Relaxed structures: amorphous In69Zn24Hf7 oxide

A learned potential made each cell by melting and quenching, and DFT then relaxed it at 0 K.

A cell of the glass, with its volume free (Hf3In28O58Zn10), relaxed in r2SCAN+rVV10:
99
Lattice="10.8687 0 0 0 10.8687 0 0 0 10.8687" pbc="T T T"
O 0.231 0.737 0.092
O 0.885 4.106 0.201
Zn 2.288 7.62 0.17
Hf 10.005 9.757 0.188
O 5.901 0.564 0.477
O 8.431 1.94 0.546
In 4.585 2.204 0.486
O 6.028 8.554 0.508
O 3.87 6.57 0.581
In 10.402 5.918 0.681
In 10.412 2.597 0.832
In 7.43 3.886 0.841
O 6.327 5.612 0.805
O 9.447 7.8 0.754
In 1.954 0.142 1.119
O 3.701 3.854 1.29
O 3.28 9.312 1.296
O 9.328 4.337 1.626
O 8.764 10.202 1.718
O 1.203 6.754 1.764
In 7.268 0.814 2.055
O 0.52 9.821 2.199
O 3.19 1.357 2.348
O 6.27 2.747 2.285
In 4.457 5.503 2.381
In 5.118 8.597 2.35
In 8.469 8.013 2.545
O 0.129 1.824 2.776
In 1.978 8.548 2.919
O 5.95 10.325 3.143
In 2 2.812 3.343
O 6.639 7.487 3.273
O 3.761 7.398 3.381
In 10.082 10.826 3.527
Zn 4.258 0.366 3.675
O 2.805 4.731 3.671
In 0.967 5.867 3.683
O 9.788 6.698 3.728
O 8.318 1.15 3.891
Zn 9.611 2.76 4.05
O 5.524 5.12 4.155
O 8.759 9.26 4.218
O 0.278 4.029 4.262
In 6.222 3.173 4.378
O 2.999 9.901 4.391
O 1.222 7.661 4.74
O 8.126 3.781 4.918
O 5.518 1.253 4.965
Zn 9.022 5.48 4.985
In 7.049 10.49 5.006
O 2.266 2.069 5.319
In 6.235 7.038 5.27
Zn 3.176 8.065 5.304
Zn 3.851 4.924 5.42
In 10.071 8.223 5.473
O 0.064 10.39 5.499
Zn 1.947 0.05 5.735
O 10.128 2.132 5.98
O 8.152 6.955 6.038
O 4.406 6.746 6.135
Zn 4.096 1.822 6.229
O 5.964 9.083 6.246
In 0.921 3.616 6.282
O 4.997 3.494 6.357
O 2.326 5.086 6.644
O 8.389 10.376 6.643
O 10.04 4.947 6.791
In 8.601 3.401 6.994
O 3.334 0.397 7.239
Hf 9.961 0.579 7.209
O 2.572 8.519 7.165
Zn 4.412 9.591 7.469
O 10.088 8.031 7.557
O 7.274 4.698 7.83
In 3.195 6.591 7.875
In 8.755 6.295 8.039
In 7.404 9.225 8.048
O 0.74 10.862 8.164
O 8.661 1.796 8.256
O 0.784 2.861 8.253
In 5.441 3.842 8.369
In 0.943 8.781 8.37
O 5.979 10.632 8.71
In 2.234 1.46 8.775
Zn 0.391 4.575 9.045
O 7.198 7.406 8.953
O 4.593 5.58 9.084
O 4.34 8.284 9.161
O 3.601 3.037 9.361
O 1.737 6.234 9.414
O 8.817 10.181 9.507
In 7.38 1.085 9.731
O 9.658 5.41 9.675
O 6.279 2.95 10.082
Hf 5.703 6.902 10.257
O 3.248 0.6 10.399
O 0.93 8.891 10.42
In 4.749 9.952 10.38
In 2.907 4.758 10.478

A cell of the glass, with its volume free (Hf3In28O58Zn10), relaxed in r2SCAN+rVV10:
99
Lattice="10.818 0 0 0 10.818 0 0 0 10.818" pbc="T T T"
Zn 2.066 0.514 0.095
In 4.863 1.782 0.319
O 7.72 4.963 0.293
Zn 2.169 5.982 0.342
In 4.673 8.78 0.289
O 8.082 1.875 0.402
O 4.168 6.573 0.363
In 5.69 5.047 0.561
In 9.786 0.539 0.719
O 0.588 9.884 0.656
In 7.853 8.564 0.828
O 5.618 0.138 1.424
In 9.023 3.509 1.482
Zn 9.892 6.56 1.628
O 5.144 3.359 1.725
O 3.083 1.104 1.801
O 1.058 6.831 1.753
O 6.064 8.21 1.819
O 10.415 1.977 2.11
O 3.401 8.877 2.107
O 2.758 4.827 2.164
In 1.33 8.828 2.207
O 8.648 10.328 2.27
In 3.888 6.645 2.487
O 8.479 7.467 2.597
In 7.132 0.969 2.691
O 10.002 4.969 2.74
O 5.851 5.893 2.711
O 7.764 2.923 3.044
In 3.384 2.973 2.957
Zn 1.088 5.174 3.031
Hf 4.229 10.597 3.034
O 5.109 1.529 3.721
In 6.315 4.142 3.737
Hf 6.8 7.614 3.72
Zn 0.011 2.33 3.888
O 5.767 9.566 3.918
O 0.47 8.844 4.041
In 9.604 10.08 4.152
O 1.874 2.56 4.37
O 3.666 7.193 4.399
Zn 9.236 5.448 4.451
O 7.905 0.613 4.732
O 4.439 4.009 4.693
O 3.068 10.505 4.729
O 7.355 5.757 4.835
O 1.517 5.467 4.863
O 8.351 8.627 5.01
O 9.826 3.577 5.157
Zn 0.933 7.365 5.224
O 10.576 0.733 5.418
In 5.086 2.119 5.713
In 3.894 8.828 5.728
In 3.525 5.629 5.783
O 5.864 7.892 5.816
In 6.809 9.958 5.787
In 1.92 1.195 5.928
O 6.876 3.157 5.877
O 10.11 6.47 5.895
In 8.718 2.055 6.036
In 0.456 4.43 6.41
O 5.32 0.273 6.595
O 2.252 7.626 6.647
In 6.993 5.024 6.836
In 9.136 7.969 6.955
O 3.588 2.214 7.105
O 2.419 4.77 7.309
O 0.574 2.471 7.437
O 5.069 5.62 7.444
O 7.566 9.233 7.583
O 1.968 10.778 7.626
O 4.259 8.97 7.843
O 8.637 1.148 7.929
In 10.643 0.441 8.041
O 7.898 6.567 8.044
In 5.969 7.696 7.977
O 10.611 9.103 8.076
O 8.115 3.982 8.313
O 10.65 5.178 8.332
In 4.102 0.375 8.365
In 2.172 8.836 8.403
Zn 1.589 6.026 8.53
In 3.766 3.73 8.617
Zn 7.325 10.236 9.183
In 7.394 2.368 9.315
O 5.963 0.809 9.419
In 0.707 3.216 9.453
Hf 8.985 5.433 9.537
O 3.25 1.853 9.788
O 5.513 3.576 9.781
O 1.482 7.452 9.782
O 2.266 4.525 9.918
O 6.35 8.476 9.927
O 0.337 1.22 9.989
Zn 10.549 8.619 10.054
O 3.269 9.943 10.08
O 8.851 9.883 10.328
O 9.351 7.17 10.647
O 10.162 4.175 10.674

A cell of the glass, with its volume free (Hf3In30O61Zn10), relaxed in r2SCAN+rVV10:
104
Lattice="11.0074 0 0 0 11.0074 0 0 0 11.0074" pbc="T T T"
O 5.908 3.96 0.14
O 8.645 4.251 0.331
O 3.109 4.695 0.387
In 6.972 5.754 0.546
O 10.934 8.497 0.503
In 6.677 10.528 0.491
O 2.431 7.312 0.749
O 0.662 3.034 0.973
In 4.125 8.45 1.039
In 4.284 3.208 1.249
O 2.662 10.14 1.151
O 7.405 1.204 1.626
In 9.288 7.664 1.633
O 10.589 10.836 1.866
In 10.027 4.06 1.96
O 8.078 9.474 2.002
O 5.397 9.992 1.991
In 1.976 5.828 2.117
O 10.69 6.046 2.103
Zn 1.056 9.37 2.101
In 0.786 1.495 2.273
O 7.338 6.74 2.308
In 3.76 0.015 2.847
O 4.021 4.779 2.836
O 3.913 2.043 2.875
In 8.802 0.349 2.996
O 8.194 4.318 3.1
O 4.408 7.919 3.078
O 10.159 2.366 3.269
O 1.525 7.906 3.339
In 6.504 8.575 3.26
O 1.726 0.077 3.416
O 1.38 4.328 3.456
Zn 4.624 6.155 3.939
O 9.109 7.68 3.865
In 3.139 3.431 4.233
Zn 0.03 7.057 4.195
Hf 8.072 5.876 4.31
Zn 7.974 2.944 4.421
O 7.575 1.116 4.618
O 6.264 6.757 4.715
O 4.346 10.412 4.749
O 9.942 10.656 4.686
In 2.984 8.538 4.848
In 0.093 3.707 5.021
O 9.996 5.518 5.02
Zn 0.927 0.228 5.178
O 7.015 9.327 5.184
Zn 6.122 0.105 5.323
O 1.652 2.225 5.283
O 3.225 6.536 5.261
In 9.128 8.931 5.617
O 7.198 4.422 5.678
O 9.447 2.881 5.894
Zn 9.293 0.927 6.049
O 3.847 3.781 6.13
O 0.042 7.979 6.068
O 2.036 9.886 6.135
In 6.228 7.75 6.537
Zn 5.564 4.471 6.699
O 1.058 4.808 6.722
O 8.324 7.168 6.735
Zn 3.82 10.608 6.787
O 0.148 0.567 6.989
O 4.289 8.65 6.967
In 2.946 5.62 7.062
In 10.421 6.189 7.056
O 5.649 0.501 7.216
In 2.101 2.557 7.284
In 8.128 3.534 7.435
O 9.062 9.769 7.599
In 0.582 9.527 7.66
O 8.442 1.479 7.846
O 5.102 6.162 7.763
O 3.123 0.872 8.159
O 9.234 5.01 8.304
O 6.178 3.551 8.355
O 6.481 8.64 8.441
In 7.269 10.779 8.365
O 0.677 2.885 8.73
O 3.33 3.743 8.699
O 10.731 7.734 8.728
In 10.371 1.365 8.758
In 4.852 1.956 8.832
In 8.513 8.031 8.851
Hf 4.395 8.122 8.9
O 2.886 6.559 8.995
O 2.407 8.965 9.167
O 0.554 10.762 9.604
In 4.533 5.125 9.726
O 6.398 1.031 9.973
Zn 9.735 5.307 10.104
Hf 1.236 7.413 10.131
In 2.721 10.897 10.146
O 8.164 9.795 10.168
In 1.701 3.674 10.284
O 0.6 5.534 10.307
O 4.702 9.621 10.295
O 9.437 1.423 10.592
O 3.541 1.817 10.742
O 5.285 6.9 10.659
O 8.536 6.888 10.655
In 7.654 2.443 10.988
In 9.999 10.39 10.965

A cell of the glass, with its volume free (Hf3In28O58Zn10), relaxed in r2SCAN+rVV10:
99
Lattice="10.8826 0 0 0 10.8826 0 0 0 10.8826" pbc="T T T"
O 7.167 6.746 0.138
O 4.746 1.756 0.178
O 4.506 7.016 0.236
In 10.474 8.738 0.23
O 1.805 1.255 0.532
O 7.379 4.053 0.612
O 1.543 9.122 0.593
O 9.148 1.36 0.723
O 4.06 9.74 0.677
O 4.617 4.348 0.78
In 0.573 5.459 0.923
O 7.243 10.16 0.855
Zn 7.483 8.301 1.233
Hf 3.124 2.834 1.393
In 5.369 0.24 1.525
O 1.106 3.482 1.657
In 3.306 8.033 1.695
In 5.954 5.642 1.799
Zn 8.021 2.856 1.94
O 9.34 8.711 1.933
In 1.827 10.79 2.022
O 1.847 6.609 2.125
O 9.771 5.384 2.209
In 8.957 10.825 2.233
O 6.924 1.364 2.541
O 3.561 1.128 2.64
O 7.145 7.238 2.884
O 3.377 3.908 3.074
O 4.511 6.871 3.149
O 0.115 0.015 3.243
Zn 10.881 3.862 3.237
O 2.608 9.353 3.325
O 6.525 4.258 3.363
In 9.177 6.956 3.352
O 9.257 2.804 3.523
O 5.547 10 3.5
In 2.726 5.877 3.907
In 5.806 8.051 4.348
O 8.597 10.67 4.252
In 6.726 0.612 4.462
In 4.842 3.546 4.479
O 0.904 4.957 4.504
In 3.791 10.779 4.537
In 8.001 3.963 4.848
O 10.202 8.026 4.778
In 0.974 9.311 4.756
In 9.967 1.291 4.965
O 5.024 1.586 5.225
O 8.811 5.788 5.321
O 0.74 2.311 5.511
O 1.911 7.434 5.46
O 3.689 4.914 5.585
Zn 0.155 6.348 5.645
Zn 8.85 9.333 5.703
O 4.562 8.903 5.85
O 2.245 10.583 5.847
Zn 1.882 3.925 5.909
O 7.319 8.157 5.86
O 8.529 2.451 6.249
O 6.277 3.866 6.168
O 10.435 10.452 6.33
O 7.127 0.218 6.484
In 1.348 1.125 7.122
Hf 8.098 6.596 7.082
In 3.132 7.79 7.1
Hf 6.527 2.098 7.327
Zn 5.007 5.001 7.28
O 0.567 5.298 7.289
In 5.763 9.788 7.376
O 2.533 2.93 7.491
O 9.58 7.786 7.671
O 6.316 6.536 7.949
O 5.154 0.816 8.046
Zn 10.549 9.574 8.027
Zn 9.232 3.078 8.051
O 3.599 6.015 8.133
O 8.627 4.966 8.265
O 1.425 8.577 8.389
O 10.857 2.164 8.614
O 4.269 8.793 8.621
O 5.36 3.443 8.651
In 0.332 6.814 8.676
O 2.313 0.473 8.827
In 1.189 3.965 8.795
O 7.75 1.919 8.941
O 7.042 9.334 8.985
In 3.751 1.971 9.057
In 5.834 7.72 9.635
O 9.95 10.179 9.746
In 2.781 9.682 9.824
In 8.014 0.096 9.908
O 1.629 5.853 10.026
In 3.656 5.391 10.097
O 2.677 3.426 10.231
O 10.397 4.114 10.369
In 8.601 5.285 10.366
Zn 5.982 3.205 10.507
O 10.091 6.841 10.483
In 0.036 2.121 10.853

A cell of the glass, with its volume free (Hf3In30O61Zn10), relaxed in r2SCAN+rVV10:
104
Lattice="10.9811 0 0 0 10.9811 0 0 0 10.9811" pbc="T T T"
O 6.023 5.388 0.127
O 0.503 9.132 0.061
In 10.146 6.491 0.354
O 4.039 8.619 0.352
O 3.236 3.388 0.469
In 10.39 10.86 0.456
O 3.072 0.292 0.912
O 0.462 1.608 0.883
O 2.905 6.134 0.949
O 0.282 4.527 0.95
In 2.037 8.105 0.975
O 8.441 2.262 1.101
In 4.946 6.874 1.21
In 7.519 9.119 1.209
In 7.423 4.22 1.341
O 6.314 0.001 1.352
O 5.766 2.926 1.424
O 8.676 7.394 1.677
O 0.442 7.084 1.986
In 4.446 9.976 2.042
O 9.221 10.228 2.257
In 1.904 1.073 2.484
O 6.019 8.358 2.469
In 4.212 3.803 2.626
In 1.334 5.207 2.582
In 6.835 1.504 2.712
O 3.113 8.332 2.776
O 5.334 5.648 2.892
In 10.109 8.375 2.999
O 2.389 2.945 3.127
O 8.209 4.892 3.08
O 0.748 10.405 3.095
Zn 7.456 6.681 3.266
O 3.502 0.034 3.649
In 10.002 0.458 3.835
O 2.968 5.3 3.815
O 10.949 2.255 3.94
O 5.445 2.64 4.034
O 8.331 1.865 4.084
In 9.403 3.724 4.254
In 2.102 9.247 4.322
O 0.207 4.892 4.389
O 8.553 8.168 4.412
O 6.503 10.957 4.603
Hf 4.334 6.53 4.661
O 0.324 8.122 4.709
O 6.472 6.699 5.034
In 4.661 0.964 5.122
In 1.472 3.149 5.059
O 4.618 8.592 5.051
In 6.667 8.904 5.072
Zn 6.183 3.867 5.377
Zn 7.821 0.841 5.743
Zn 0.925 6.251 5.684
O 9.559 10.747 5.73
O 2.648 7.183 5.762
O 8.081 4.235 5.888
O 3.038 2.036 5.976
O 4.72 5.118 6.108
In 9.924 8.729 6.19
O 1.878 10.075 6.216
In 7.978 6.325 6.45
O 10.1 6.59 6.701
O 1.716 4.446 6.755
O 0.658 1.768 6.873
O 5.707 2.691 6.943
In 3.551 8.763 6.881
O 4.405 10.905 6.928
O 7.805 8.474 6.959
In 3.689 3.61 7.27
Hf 2.393 0.579 7.465
O 8.228 1.438 7.461
In 10.136 0.665 7.871
In 7.756 3.415 7.932
Zn 0.454 3.46 7.853
Zn 5.136 5.997 7.946
O 5.021 7.848 8.008
Zn 5.517 1.135 8.136
O 7.021 5.447 8.157
O 10.213 9.516 8.179
Zn 10.328 6.003 8.518
O 9.741 4.004 8.655
O 2.907 9.62 8.72
O 3.585 1.873 8.771
O 3.923 4.823 9.011
In 8.15 8.956 8.973
O 1.091 0.428 9.08
Zn 0.994 9.373 9.182
O 6.333 10.712 9.197
O 6.605 2.618 9.574
O 9.075 7.137 9.568
In 4.913 9.211 9.566
O 1.036 3.247 9.71
O 0.762 6.427 9.796
O 9.583 1.413 9.852
Zn 7.384 6.226 9.959
In 5.009 3.584 10.407
In 2.129 4.956 10.366
O 6.64 8.137 10.413
In 2.262 1.625 10.486
In 7.49 0.985 10.551
O 8.597 10.113 10.657
Hf 10.16 3.18 10.756
O 8.834 4.788 10.936

A cell of the glass, with its volume free (Hf3In28O58Zn10), relaxed in r2SCAN+rVV10:
99
Lattice="10.8453 0 0 0 10.8453 0 0 0 10.8453" pbc="T T T"
In 9.551 3.035 0.22
O 2.567 4.597 0.162
O 9.636 6.568 0.248
O 7.152 8.882 0.447
O 1.747 7.278 0.463
O 0.341 1.773 0.832
In 6.191 2.299 0.888
Hf 5.472 7.628 1.033
O 9.863 9.661 1.034
O 8.287 1.584 1.244
O 1.63 10.271 1.189
In 3.68 10.793 1.226
O 7.443 4.034 1.673
O 6.952 6.531 1.767
In 0.673 8.429 1.842
O 5.939 0.328 1.856
O 9.97 4.17 1.946
In 2.427 5.61 1.909
O 4.481 5.999 1.949
In 8.047 10.361 1.937
Hf 8.903 5.87 1.996
O 4.896 3.235 2.39
In 0.374 0.615 2.587
O 4.626 8.554 2.623
Hf 6.01 4.891 2.885
O 10.019 7.286 2.853
In 8.613 2.72 3.078
O 3.541 0.469 3.268
O 1.999 4.119 3.305
O 1.857 7.145 3.267
O 9.357 0.774 3.618
In 3.296 2.526 3.577
O 7.392 9.29 3.694
O 0.591 9.604 3.677
In 5.371 10.226 3.683
O 7.953 5.748 3.91
O 1.368 1.472 4.247
In 3.708 7.327 4.207
O 6.932 3.341 4.347
Zn 7.027 7.366 4.414
O 5.345 6.02 4.521
O 9.865 3.358 4.677
In 0.023 7.765 4.69
In 0.911 4.51 5.028
In 2.073 10.318 4.962
O 3.873 9.285 5.09
Zn 8.354 4.459 5.313
O 6.033 0.286 5.45
O 4.089 3.036 5.486
In 10.396 1.516 5.564
O 2.792 5.792 5.623
Zn 6.004 2.243 5.652
O 10.527 5.991 5.7
In 7.83 9.912 5.78
Zn 4.53 4.93 6.001
O 6.477 8.212 6.048
O 1.385 8.445 6.159
O 9.372 8.493 6.152
O 0.831 0.139 6.556
O 0.844 3.101 6.643
O 8.793 0.679 6.669
Zn 2.741 2.701 6.853
In 4.87 9.963 6.855
Zn 2.434 7.083 7.011
O 8.583 4.634 7.184
In 9.203 6.606 7.245
O 3.718 0.791 7.455
O 6.358 2.357 7.535
In 10.8 9.315 7.585
O 5.4 5.344 7.694
O 3.968 8.28 7.774
In 5.928 7.438 8.014
Zn 2.014 0.404 8.145
Zn 10.465 3.081 8.187
O 6.461 9.705 8.204
Zn 7.881 0.986 8.421
In 7.092 4.094 8.496
O 3.201 3.297 8.622
O 10.501 7.441 8.648
O 2.368 6.32 8.781
O 7.763 6.911 8.778
In 4.819 1.932 8.959
O 0.754 1.515 9.071
O 1.52 9.63 9.144
O 9.435 10.067 9.119
O 8.737 2.702 9.156
In 4.045 5.053 9.495
In 2.992 8.201 9.697
O 0.131 4.081 9.807
O 6.455 1.05 9.965
In 0.609 6.062 9.961
O 5.71 3.729 10.072
O 4.904 6.899 10.068
In 8.832 8.242 10.091
Zn 6.112 10.035 10.073
In 1.891 2.758 10.379
In 0.154 10.793 10.417
O 3.628 1.558 10.775
O 4.398 9.313 10.821
